Relaxed structures from a DFT study of the fcc Cu(111) / L12 Zr3Al(111) junction

They can include metastable forms and reference structures, such as a clean host or a free molecule. Learned potentials proposed many of the starting structures, and made any amorphous part.

The stack (Al15Cu95Zr45), relaxed in r2SCAN under constraints:
155
Lattice="10.8717 0 0 -5.4359 9.4152 0 0 0 34" pbc="T T F"
Cu 9.441 0.165 6.5
Cu 5.15 0.661 6.5
Cu 0.858 1.156 6.5
Cu 7.439 1.652 6.5
Cu 3.147 2.147 6.5
Cu -1.144 2.643 6.5
Cu 5.436 3.138 6.5
Cu 1.144 3.634 6.5
Cu 7.725 4.129 6.5
Cu 3.433 4.625 6.5
Cu -0.858 5.121 6.5
Cu 5.722 5.616 6.5
Cu 1.43 6.112 6.5
Cu -2.861 6.607 6.5
Cu 3.719 7.103 6.5
Cu -0.572 7.598 6.5
Cu 6.008 8.094 6.5
Cu 1.717 8.589 6.5
Cu -2.575 9.085 6.5
Cu 8.011 0.33 8.584
Cu 3.719 0.826 8.584
Cu -0.572 1.321 8.584
Cu 6.008 1.817 8.584
Cu 1.717 2.312 8.584
Cu 8.297 2.808 8.584
Cu 4.005 3.304 8.584
Cu -0.286 3.799 8.584
Cu 6.294 4.295 8.584
Cu 2.003 4.79 8.584
Cu -2.289 5.286 8.584
Cu 4.291 5.781 8.584
Cu 0 6.277 8.584
Cu 6.58 6.772 8.584
Cu 2.289 7.268 8.584
Cu -2.003 7.763 8.584
Cu 4.578 8.259 8.584
Cu 0.286 8.754 8.584
Cu -4.005 9.25 8.584
Cu 8.857 1.469 10.623
Cu 0.299 2.468 10.625
Cu 6.852 2.972 10.62
Cu -1.714 3.967 10.608
Cu 0.6 4.955 10.624
Cu 7.143 5.476 10.62
Cu -1.422 6.46 10.619
Cu -0.005 0.009 10.669
Cu 6.566 0.476 10.663
Cu 2.297 0.999 10.703
Cu 4.581 1.976 10.701
Cu 2.603 3.467 10.666
Cu 4.874 4.467 10.667
Cu 2.874 5.947 10.68
Cu 5.148 6.951 10.679
Cu 0.861 7.425 10.669
Cu -3.441 7.957 10.661
Cu 3.143 8.418 10.68
Cu -1.15 8.925 10.701
Cu -1.155 2.615 12.618
Cu 7.697 4.163 12.613
Cu -0.82 5.137 12.614
Cu 7.4 1.657 12.664
Cu 1.165 3.61 12.671
Cu -2.843 6.649 12.657
Cu 9.418 0.179 12.766
Cu 5.148 0.655 12.83
Cu 0.835 1.154 12.78
Cu 3.161 2.162 12.834
Cu 5.437 3.175 12.769
Cu 3.459 4.639 12.777
Cu 5.737 5.644 12.76
Cu 1.439 6.099 12.767
Cu 3.718 7.113 12.79
Cu -0.549 7.591 12.77
Cu 5.994 8.126 12.773
Cu 1.705 8.573 12.778
Cu -2.586 9.103 12.832
Cu 8.272 2.89 14.592
Cu -0.34 3.751 14.6
Cu -2.211 5.278 14.582
Cu 7.913 0.42 14.798
Cu 1.986 4.681 14.802
Cu 6.707 6.827 14.785
Cu -0.696 1.357 14.947
Cu 6.021 1.947 14.858
Cu 1.618 2.28 14.873
Cu 6.388 4.406 14.937
Cu 4.36 5.823 14.886
Cu 0.038 6.163 14.941
Cu 2.284 7.217 14.896
Cu -1.909 7.707 14.854
Cu 4.537 8.306 14.883
Cu 3.729 0.843 14.959
Cu 4.057 3.371 14.98
Cu 0.306 8.704 14.979
Cu -4.056 9.274 14.987
Zr 8.262 2.366 17.149
Zr 0.19 3.974 17.148
Zr -2.605 5.595 17.141
Al 0.179 0.798 17.182
Zr 5.599 0.848 17.242
Zr 2.833 2.423 17.245
Al 5.509 3.96 17.185
Zr 2.825 5.509 17.205
Zr 5.617 7.11 17.2
Al 0.16 7.174 17.181
Zr -2.585 8.659 17.244
Zr 2.844 8.733 17.202
Al 7.401 0.849 19.644
Zr -0.771 2.412 19.627
Al 1.932 3.982 19.646
Zr 7.391 3.976 19.624
Zr -0.772 5.541 19.623
Al -3.483 7.095 19.642
Zr 1.958 0.826 19.684
Zr 4.655 2.404 19.681
Zr 4.652 5.548 19.668
Zr 1.96 7.127 19.669
Zr -0.762 8.695 19.681
Zr 4.673 8.667 19.669
Al 3.764 0.835 22.184
Zr 9.196 0.839 22.158
Zr 1.042 2.411 22.162
Zr 6.491 2.404 22.16
Al -1.672 3.974 22.155
Zr 3.752 3.975 22.172
Zr 1.045 5.537 22.157
Zr 6.486 5.545 22.157
Zr -1.676 7.107 22.16
Al 3.764 7.112 22.175
Zr -4.384 8.669 22.172
Zr 1.054 8.691 22.172
Al 0.142 0.835 24.675
Zr 5.578 0.835 24.675
Zr 2.86 2.405 24.675
Zr 8.296 2.405 24.675
Zr 0.142 3.974 24.675
Al 5.578 3.974 24.675
Zr -2.576 5.543 24.675
Zr 2.86 5.543 24.675
Al 0.142 7.112 24.675
Zr 5.578 7.112 24.675
Zr -2.576 8.681 24.675
Zr 2.86 8.681 24.675
Zr 1.954 0.835 27.185
Al 7.39 0.835 27.185
Zr -0.764 2.405 27.185
Zr 4.672 2.405 27.185
Al 1.954 3.974 27.185
Zr 7.39 3.974 27.185
Zr -0.764 5.543 27.185
Zr 4.672 5.543 27.185
Al -3.482 7.112 27.185
Zr 1.954 7.112 27.185
Zr -0.764 8.681 27.185
Zr 4.672 8.681 27.185

The stack (Al15Cu95Zr45), relaxed in r2SCAN under constraints:
155
Lattice="10.8717 0 0 -5.4359 9.4152 0 0 0 34" pbc="T T F"
Cu 9.441 0.165 6.5
Cu 5.15 0.661 6.5
Cu 0.858 1.156 6.5
Cu 7.439 1.652 6.5
Cu 3.147 2.147 6.5
Cu -1.144 2.643 6.5
Cu 5.436 3.138 6.5
Cu 1.144 3.634 6.5
Cu 7.725 4.129 6.5
Cu 3.433 4.625 6.5
Cu -0.858 5.121 6.5
Cu 5.722 5.616 6.5
Cu 1.43 6.112 6.5
Cu -2.861 6.607 6.5
Cu 3.719 7.103 6.5
Cu -0.572 7.598 6.5
Cu 6.008 8.094 6.5
Cu 1.717 8.589 6.5
Cu -2.575 9.085 6.5
Cu 8.011 0.33 8.584
Cu 3.719 0.826 8.584
Cu -0.572 1.321 8.584
Cu 6.008 1.817 8.584
Cu 1.717 2.312 8.584
Cu 8.297 2.808 8.584
Cu 4.005 3.304 8.584
Cu -0.286 3.799 8.584
Cu 6.294 4.295 8.584
Cu 2.003 4.79 8.584
Cu -2.289 5.286 8.584
Cu 4.291 5.781 8.584
Cu 0 6.277 8.584
Cu 6.58 6.772 8.584
Cu 2.289 7.268 8.584
Cu -2.003 7.763 8.584
Cu 4.578 8.259 8.584
Cu 0.286 8.754 8.584
Cu -4.005 9.25 8.584
Cu 2.564 3.45 10.624
Cu 4.876 4.451 10.624
Cu 0.559 4.952 10.623
Cu 2.863 5.948 10.61
Cu 5.176 6.94 10.624
Cu 0.847 7.456 10.622
Cu 3.152 8.443 10.621
Cu 6.569 0.524 10.662
Cu 2.286 0.984 10.686
Cu 8.862 1.492 10.698
Cu 4.571 1.989 10.67
Cu 0.273 2.456 10.664
Cu 6.874 2.983 10.699
Cu -1.712 3.957 10.698
Cu 7.181 5.451 10.665
Cu -1.421 6.449 10.67
Cu -3.421 7.931 10.685
Cu -1.149 8.931 10.685
Cu 5.438 9.407 10.67
Cu 3.422 4.597 12.621
Cu 1.402 6.144 12.618
Cu 3.754 7.121 12.616
Cu 1.108 3.636 12.669
Cu 5.742 5.596 12.668
Cu 1.727 8.631 12.661
Cu 9.463 0.158 12.766
Cu 5.131 0.692 12.783
Cu 0.847 1.138 12.787
Cu 7.424 1.67 12.821
Cu 3.124 2.158 12.777
Cu -1.147 2.634 12.821
Cu 5.409 3.135 12.773
Cu 7.739 4.145 12.82
Cu -0.858 5.155 12.769
Cu -2.836 6.622 12.784
Cu -0.561 7.623 12.773
Cu 6.015 8.082 12.775
Cu -2.576 9.094 12.805
Cu 1.977 4.872 14.599
Cu 4.239 5.736 14.597
Cu 2.362 7.263 14.588
Cu 8.096 0.28 14.844
Cu 1.615 2.402 14.814
Cu 6.561 6.658 14.812
Cu 0.41 8.811 14.805
Cu 3.676 0.879 14.906
Cu 8.301 2.821 14.94
Cu -0.278 3.915 14.853
Cu 6.202 4.265 14.851
Cu 0.094 6.379 14.949
Cu -1.937 7.796 14.904
Cu 4.607 8.143 14.949
Cu -4.017 9.194 14.91
Cu -0.561 1.268 14.977
Cu 5.956 1.849 14.984
Cu 3.883 3.349 14.952
Cu -2.24 5.34 14.98
Zr 1.989 7.493 17.147
Zr 2.009 1.212 17.216
Zr 7.446 1.269 17.248
Zr -0.786 2.822 17.247
Al 4.731 2.767 17.189
Zr 7.416 4.329 17.247
Zr 1.986 4.404 17.155
Al -0.805 5.93 17.19
Zr 4.666 5.943 17.151
Zr -3.454 7.561 17.218
Zr -0.789 9.069 17.215
Al 4.712 9.145 17.19
Al 2.88 5.95 19.618
Zr 0.167 1.248 19.683
Zr 5.601 1.234 19.682
Zr 2.871 2.822 19.661
Al 8.315 2.81 19.685
Zr 0.177 4.379 19.671
Zr 5.59 4.394 19.67
Zr -2.563 5.949 19.683
Zr 0.177 7.52 19.658
Zr 5.593 7.504 19.66
Al -2.556 9.088 19.666
Zr 2.872 9.073 19.669
Zr 3.781 1.241 22.184
Zr 9.215 1.247 22.19
Al 1.07 2.814 22.192
Zr 6.507 2.814 22.19
Zr -1.651 4.376 22.191
Zr 3.779 4.393 22.175
Zr 1.078 5.95 22.175
Al 6.5 5.953 22.191
Zr -1.653 7.526 22.183
Zr 3.779 7.511 22.176
Zr -4.363 9.087 22.183
Al 1.067 9.086 22.19
Zr 1.972 1.244 24.701
Zr 7.408 1.244 24.701
Zr -0.746 2.813 24.701
Al 4.69 2.813 24.701
Zr 1.972 4.383 24.701
Zr 7.408 4.383 24.701
Al -0.746 5.952 24.701
Zr 4.69 5.952 24.701
Zr -3.463 7.521 24.701
Zr 1.972 7.521 24.701
Zr -0.746 9.09 24.701
Al 4.69 9.09 24.701
Zr 0.16 1.244 27.211
Zr 5.596 1.244 27.211
Zr 2.878 2.813 27.211
Al 8.314 2.813 27.211
Zr 0.16 4.383 27.211
Zr 5.596 4.383 27.211
Zr -2.557 5.952 27.211
Al 2.878 5.952 27.211
Zr 0.16 7.521 27.211
Zr 5.596 7.521 27.211
Al -2.557 9.09 27.211
Zr 2.878 9.09 27.211

The stack (Al15Cu95Zr45), relaxed in r2SCAN under constraints:
155
Lattice="10.8717 0 0 -5.4359 9.4152 0 0 0 34" pbc="T T F"
Cu 9.441 0.165 6.5
Cu 5.15 0.661 6.5
Cu 0.858 1.156 6.5
Cu 7.439 1.652 6.5
Cu 3.147 2.147 6.5
Cu -1.144 2.643 6.5
Cu 5.436 3.138 6.5
Cu 1.144 3.634 6.5
Cu 7.725 4.129 6.5
Cu 3.433 4.625 6.5
Cu -0.858 5.121 6.5
Cu 5.722 5.616 6.5
Cu 1.43 6.112 6.5
Cu -2.861 6.607 6.5
Cu 3.719 7.103 6.5
Cu -0.572 7.598 6.5
Cu 6.008 8.094 6.5
Cu 1.717 8.589 6.5
Cu -2.575 9.085 6.5
Cu 8.011 0.33 8.584
Cu 3.719 0.826 8.584
Cu -0.572 1.321 8.584
Cu 6.008 1.817 8.584
Cu 1.717 2.312 8.584
Cu 8.297 2.808 8.584
Cu 4.005 3.304 8.584
Cu -0.286 3.799 8.584
Cu 6.294 4.295 8.584
Cu 2.003 4.79 8.584
Cu -2.289 5.286 8.584
Cu 4.291 5.781 8.584
Cu 0 6.277 8.584
Cu 6.58 6.772 8.584
Cu 2.289 7.268 8.584
Cu -2.003 7.763 8.584
Cu 4.578 8.259 8.584
Cu 0.286 8.754 8.584
Cu -4.005 9.25 8.584
Cu 6.583 0.515 10.616
Cu 0.555 4.932 10.634
Cu 2.864 5.931 10.619
Cu -1.443 6.436 10.637
Cu 0.855 7.431 10.612
Cu 3.169 8.425 10.613
Cu -1.153 8.94 10.628
Cu 2.29 0.998 10.684
Cu 8.871 1.482 10.659
Cu 4.567 2.008 10.662
Cu 0.284 2.469 10.682
Cu 6.859 2.983 10.698
Cu 2.566 3.471 10.672
Cu -1.729 3.947 10.675
Cu 4.868 4.467 10.697
Cu 7.159 5.445 10.706
Cu 5.176 6.932 10.655
Cu -3.419 7.929 10.675
Cu -5.421 9.414 10.674
Cu 1.405 6.079 12.63
Cu 3.727 7.074 12.638
Cu -0.602 7.627 12.638
Cu 1.74 8.612 12.603
Cu 9.446 0.148 12.736
Cu 5.156 0.706 12.664
Cu -0.895 5.125 12.707
Cu 0.865 1.162 12.789
Cu 7.461 1.646 12.752
Cu 3.129 2.175 12.79
Cu -1.149 2.623 12.775
Cu 5.419 3.154 12.822
Cu 1.122 3.639 12.785
Cu 7.726 4.121 12.841
Cu 3.4 4.618 12.766
Cu 5.734 5.621 12.821
Cu -2.861 6.631 12.805
Cu 6.032 8.094 12.762
Cu -2.561 9.105 12.776
Cu 2.23 7.243 14.57
Cu 0.351 8.774 14.594
Cu -0.027 6.38 14.656
Cu 3.833 0.886 14.818
Cu 6.113 1.762 14.836
Cu -0.368 3.864 14.827
Cu 4.188 5.762 14.823
Cu 4.539 8.137 14.75
Cu 8.051 0.213 14.913
Cu -0.567 1.226 14.863
Cu 1.68 2.351 14.933
Cu -2.284 5.388 14.929
Cu -3.973 9.255 14.875
Cu 8.341 2.719 14.962
Cu 3.951 3.344 14.977
Cu 6.294 4.271 14.952
Cu 1.885 4.846 14.954
Cu 6.585 6.795 15.004
Cu -1.944 7.867 14.968
Zr 2.654 7.244 17.141
Zr 2.638 0.951 17.215
Al 8.046 1.051 17.203
Zr 5.297 2.511 17.244
Zr -0.146 2.597 17.215
Al 2.619 4.054 17.183
Zr -0.153 5.638 17.176
Zr 5.293 5.694 17.238
Al -2.878 7.225 17.183
Zr 5.298 8.787 17.198
Zr -0.145 8.856 17.157
Zr 8.051 4.133 17.258
Zr 1.693 5.688 19.639
Zr -1.021 7.251 19.647
Al 4.393 7.255 19.647
Zr 1.687 8.812 19.633
Al 4.41 0.954 19.657
Zr 9.855 0.982 19.679
Zr 1.695 2.525 19.681
Zr 7.126 2.554 19.695
Al -1.015 4.124 19.665
Zr 4.415 4.1 19.691
Zr 7.109 5.678 19.696
Zr -3.763 8.819 19.683
Al 0.785 0.974 22.194
Zr 6.216 0.966 22.179
Zr 3.508 2.529 22.19
Zr 8.946 2.552 22.193
Zr 0.782 4.117 22.177
Al 6.22 4.112 22.203
Zr -1.925 5.68 22.183
Zr 3.503 5.687 22.179
Al 0.787 7.25 22.175
Zr 6.208 7.254 22.19
Zr -1.928 8.821 22.18
Zr 3.503 8.811 22.173
Zr 2.599 0.976 24.701
Al 8.035 0.976 24.701
Zr -0.119 2.545 24.701
Zr 5.317 2.545 24.701
Al 2.599 4.114 24.701
Zr 8.035 4.114 24.701
Zr -0.119 5.683 24.701
Zr 5.317 5.683 24.701
Al -2.837 7.252 24.701
Zr 2.599 7.252 24.701
Zr -0.119 8.821 24.701
Zr 5.317 8.821 24.701
Al 4.411 0.976 27.212
Zr 9.847 0.976 27.212
Zr 1.693 2.545 27.212
Zr 7.129 2.545 27.212
Al -1.025 4.114 27.212
Zr 4.411 4.114 27.212
Zr 1.693 5.683 27.212
Zr 7.129 5.683 27.212
Zr -1.025 7.252 27.212
Al 4.411 7.252 27.212
Zr -3.743 8.821 27.212
Zr 1.693 8.821 27.212

The stack (Al15Cu94Zr45), relaxed in r2SCAN under constraints:
154
Lattice="10.8717 0 0 -5.4359 9.4152 0 0 0 34" pbc="T T F"
Cu 9.441 0.165 6.5
Cu 5.15 0.661 6.5
Cu 0.858 1.156 6.5
Cu 7.439 1.652 6.5
Cu 3.147 2.147 6.5
Cu -1.144 2.643 6.5
Cu 5.436 3.138 6.5
Cu 1.144 3.634 6.5
Cu 7.725 4.129 6.5
Cu 3.433 4.625 6.5
Cu -0.858 5.121 6.5
Cu 5.722 5.616 6.5
Cu 1.43 6.112 6.5
Cu -2.861 6.607 6.5
Cu 3.719 7.103 6.5
Cu -0.572 7.598 6.5
Cu 6.008 8.094 6.5
Cu 1.717 8.589 6.5
Cu -2.575 9.085 6.5
Cu 8.011 0.33 8.584
Cu 3.719 0.826 8.584
Cu -0.572 1.321 8.584
Cu 6.008 1.817 8.584
Cu 1.717 2.312 8.584
Cu 8.297 2.808 8.584
Cu 4.005 3.304 8.584
Cu -0.286 3.799 8.584
Cu 6.294 4.295 8.584
Cu 2.003 4.79 8.584
Cu -2.289 5.286 8.584
Cu 4.291 5.781 8.584
Cu 0 6.277 8.584
Cu 6.58 6.772 8.584
Cu 2.289 7.268 8.584
Cu -2.003 7.763 8.584
Cu 4.578 8.259 8.584
Cu 0.286 8.754 8.584
Cu -4.005 9.25 8.584
Cu 6.856 2.962 10.649
Cu 7.145 5.438 10.619
Cu 2.851 5.953 10.648
Cu -1.418 6.441 10.638
Cu 5.144 6.94 10.648
Cu -3.432 7.937 10.619
Cu -0.002 0.009 10.651
Cu 6.579 0.495 10.679
Cu 2.285 0.999 10.652
Cu 8.86 1.496 10.672
Cu 4.575 1.979 10.67
Cu 0.279 2.483 10.687
Cu 2.566 3.468 10.671
Cu -1.712 3.959 10.669
Cu 4.857 4.456 10.653
Cu 0.576 4.954 10.682
Cu 0.866 7.436 10.666
Cu 3.139 8.441 10.65
Cu -1.136 8.926 10.658
Cu -2.89 6.596 12.625
Cu 9.443 0.189 12.735
Cu 7.681 4.113 12.698
Cu 3.41 4.663 12.715
Cu 5.73 5.636 12.718
Cu 3.694 7.146 12.691
Cu -0.568 7.594 12.731
Cu 6.038 8.09 12.697
Cu -2.577 9.083 12.701
Cu 5.158 0.667 12.773
Cu 0.867 1.15 12.762
Cu 7.41 1.661 12.787
Cu 3.144 2.15 12.751
Cu -1.172 2.631 12.796
Cu 5.418 3.155 12.758
Cu 1.129 3.632 12.799
Cu -0.872 5.123 12.754
Cu 1.411 6.135 12.786
Cu 1.714 8.603 12.789
Cu -2.484 5.317 14.685
Cu 4.319 5.927 14.698
Cu -2.098 7.63 14.676
Cu 4.695 8.27 14.7
Cu 3.724 0.726 14.807
Cu 3.935 3.401 14.807
Cu 8.064 0.397 14.877
Cu -0.478 1.285 14.907
Cu 5.913 1.873 14.925
Cu 1.763 2.266 14.911
Cu 8.154 2.892 14.894
Cu -0.385 3.772 14.865
Cu 6.169 4.419 14.876
Cu 1.964 4.852 14.884
Cu -0.078 6.232 14.948
Cu 2.313 7.321 14.943
Cu 0.274 8.687 14.868
Cu -3.946 9.131 14.861
Zr 6.5 6.767 16.689
Al 1.073 0.551 17.112
Al 6.551 3.552 17.12
Zr -1.599 5.155 17.149
Zr 3.841 5.206 17.142
Al 1.117 6.751 17.123
Zr -1.573 8.362 17.135
Zr 6.504 0.461 17.19
Zr 3.848 2.02 17.176
Zr 9.252 2.069 17.219
Zr 1.028 3.631 17.188
Zr 3.831 8.301 17.153
Zr 7.428 5.228 19.513
Al 4.764 6.756 19.53
Zr -3.441 8.294 19.503
Al 4.721 0.466 19.604
Zr 10.173 0.498 19.632
Zr 2.02 2.051 19.614
Zr 7.452 2.053 19.628
Al -0.713 3.639 19.616
Zr 4.736 3.6 19.63
Zr 2.052 5.186 19.616
Zr -0.685 6.758 19.615
Zr 2.049 8.331 19.614
Zr 2.901 0.47 22.089
Al 8.351 0.483 22.127
Zr 5.618 2.041 22.126
Zr 0.182 2.065 22.126
Al 2.915 3.619 22.123
Zr 8.337 3.637 22.098
Zr 0.193 5.185 22.121
Zr 5.63 5.21 22.085
Al -2.528 6.762 22.09
Zr 2.916 6.756 22.109
Zr 0.191 8.337 22.116
Zr 5.629 8.312 22.085
Al 1.104 0.484 24.623
Zr 6.54 0.484 24.623
Zr 3.822 2.053 24.623
Zr 9.258 2.053 24.623
Zr 1.104 3.622 24.623
Al 6.54 3.622 24.623
Zr -1.614 5.191 24.623
Zr 3.822 5.191 24.623
Al 1.104 6.761 24.623
Zr 6.54 6.761 24.623
Zr -1.614 8.33 24.623
Zr 3.822 8.33 24.623
Al 4.728 0.484 27.134
Zr 10.164 0.484 27.134
Zr 2.01 2.053 27.134
Zr 7.446 2.053 27.134
Al -0.708 3.622 27.134
Zr 4.728 3.622 27.134
Zr 2.01 5.191 27.134
Zr 7.446 5.191 27.134
Zr -0.708 6.761 27.134
Al 4.728 6.761 27.134
Zr -3.426 8.33 27.134
Zr 2.01 8.33 27.134

The stack (Al15Cu93Zr45), relaxed in r2SCAN under constraints:
153
Lattice="10.8717 0 0 -5.4359 9.4152 0 0 0 34" pbc="T T F"
Cu 9.441 0.165 6.5
Cu 5.15 0.661 6.5
Cu 0.858 1.156 6.5
Cu 7.439 1.652 6.5
Cu 3.147 2.147 6.5
Cu -1.144 2.643 6.5
Cu 5.436 3.138 6.5
Cu 1.144 3.634 6.5
Cu 7.725 4.129 6.5
Cu 3.433 4.625 6.5
Cu -0.858 5.121 6.5
Cu 5.722 5.616 6.5
Cu 1.43 6.112 6.5
Cu -2.861 6.607 6.5
Cu 3.719 7.103 6.5
Cu -0.572 7.598 6.5
Cu 6.008 8.094 6.5
Cu 1.717 8.589 6.5
Cu -2.575 9.085 6.5
Cu 8.011 0.33 8.584
Cu 3.719 0.826 8.584
Cu -0.572 1.321 8.584
Cu 6.008 1.817 8.584
Cu 1.717 2.312 8.584
Cu 8.297 2.808 8.584
Cu 4.005 3.304 8.584
Cu -0.286 3.799 8.584
Cu 6.294 4.295 8.584
Cu 2.003 4.79 8.584
Cu -2.289 5.286 8.584
Cu 4.291 5.781 8.584
Cu 0 6.277 8.584
Cu 6.58 6.772 8.584
Cu 2.289 7.268 8.584
Cu -2.003 7.763 8.584
Cu 4.578 8.259 8.584
Cu 0.286 8.754 8.584
Cu -4.005 9.25 8.584
Cu 2.283 0.99 10.645
Cu 4.575 1.973 10.636
Cu 0.274 2.487 10.637
Cu 2.573 3.472 10.642
Cu -1.722 3.972 10.649
Cu 4.866 4.462 10.645
Cu 0.568 4.964 10.646
Cu 2.87 5.955 10.637
Cu 5.154 6.941 10.648
Cu -1.148 8.917 10.648
Cu 10.867 0.004 10.664
Cu 6.584 0.493 10.681
Cu 8.861 1.487 10.68
Cu 6.864 2.972 10.665
Cu 7.152 5.456 10.667
Cu -1.436 6.445 10.667
Cu 0.859 7.438 10.666
Cu -3.433 7.928 10.667
Cu 3.146 8.434 10.681
Cu 5.114 0.651 12.731
Cu 0.853 1.209 12.708
Cu 3.135 2.164 12.709
Cu -1.153 2.686 12.732
Cu 5.391 3.126 12.706
Cu 1.146 3.644 12.711
Cu 7.726 4.144 12.738
Cu 3.422 4.626 12.711
Cu -0.841 5.129 12.742
Cu 5.702 5.605 12.739
Cu 1.461 6.097 12.709
Cu 3.745 7.097 12.732
Cu -0.588 7.612 12.738
Cu 6.003 8.093 12.738
Cu -2.592 9.116 12.741
Cu 9.447 0.182 12.796
Cu 7.42 1.667 12.795
Cu -2.868 6.616 12.775
Cu 1.709 8.583 12.797
Cu 6.271 4.167 14.74
Cu 0.124 6.341 14.742
Cu -4.119 9.344 14.741
Cu -0.519 1.497 14.799
Cu 5.832 1.799 14.794
Cu 2.566 3.478 14.754
Cu -2.173 5.318 14.845
Cu 6.535 6.664 14.844
Cu 2.398 7.144 14.798
Cu -2.086 7.867 14.844
Cu 8.007 0.341 14.88
Cu 3.499 1.045 14.864
Cu 8.356 2.876 14.897
Cu -0.006 3.896 14.866
Cu 4.216 5.497 14.864
Cu 4.592 8.183 14.896
Cu 0.199 8.795 14.897
Zr 1.584 1.901 16.873
Zr 4.425 3.412 16.874
Zr 1.695 5.114 16.874
Al 4.408 0.282 17.028
Al -1.115 3.472 17.029
Al 4.411 6.663 17.029
Zr 9.838 0.35 17.128
Zr 7.075 1.913 17.127
Zr 7.076 4.994 17.114
Zr -1.005 6.615 17.113
Zr -3.801 8.224 17.112
Zr 1.664 8.156 17.131
Zr 3.458 1.912 19.443
Zr 0.77 3.479 19.443
Zr 3.474 5.024 19.443
Al 0.776 0.368 19.502
Al 6.152 3.47 19.501
Al 0.777 6.575 19.502
Zr 6.191 0.313 19.552
Zr 8.891 1.911 19.552
Zr -1.986 5.038 19.553
Zr 6.2 6.632 19.553
Zr -1.948 8.159 19.552
Zr 3.491 8.189 19.552
Zr 2.566 0.345 22.013
Al 8.004 0.332 22.049
Zr -0.137 1.905 22.017
Zr 5.277 1.908 22.017
Al 2.568 3.471 22.001
Zr 7.989 3.471 22.045
Zr -0.139 5.035 22.014
Zr 5.278 5.029 22.014
Al -2.868 6.609 22.048
Zr 2.568 6.598 22.017
Zr -0.141 8.164 22.044
Zr 5.294 8.191 22.045
Al 4.381 0.333 24.542
Zr 9.817 0.333 24.542
Zr 1.663 1.902 24.542
Zr 7.099 1.902 24.542
Al -1.055 3.471 24.542
Zr 4.381 3.471 24.542
Zr 1.663 5.04 24.542
Zr 7.099 5.04 24.542
Zr -1.055 6.61 24.542
Al 4.381 6.61 24.542
Zr -3.773 8.179 24.542
Zr 1.663 8.179 24.542
Al 0.757 0.333 27.052
Zr 6.193 0.333 27.052
Zr 3.475 1.902 27.052
Zr 8.911 1.902 27.052
Zr 0.757 3.471 27.052
Al 6.193 3.471 27.052
Zr -1.961 5.04 27.052
Zr 3.475 5.04 27.052
Al 0.757 6.61 27.052
Zr 6.193 6.61 27.052
Zr -1.961 8.179 27.052
Zr 3.475 8.179 27.052
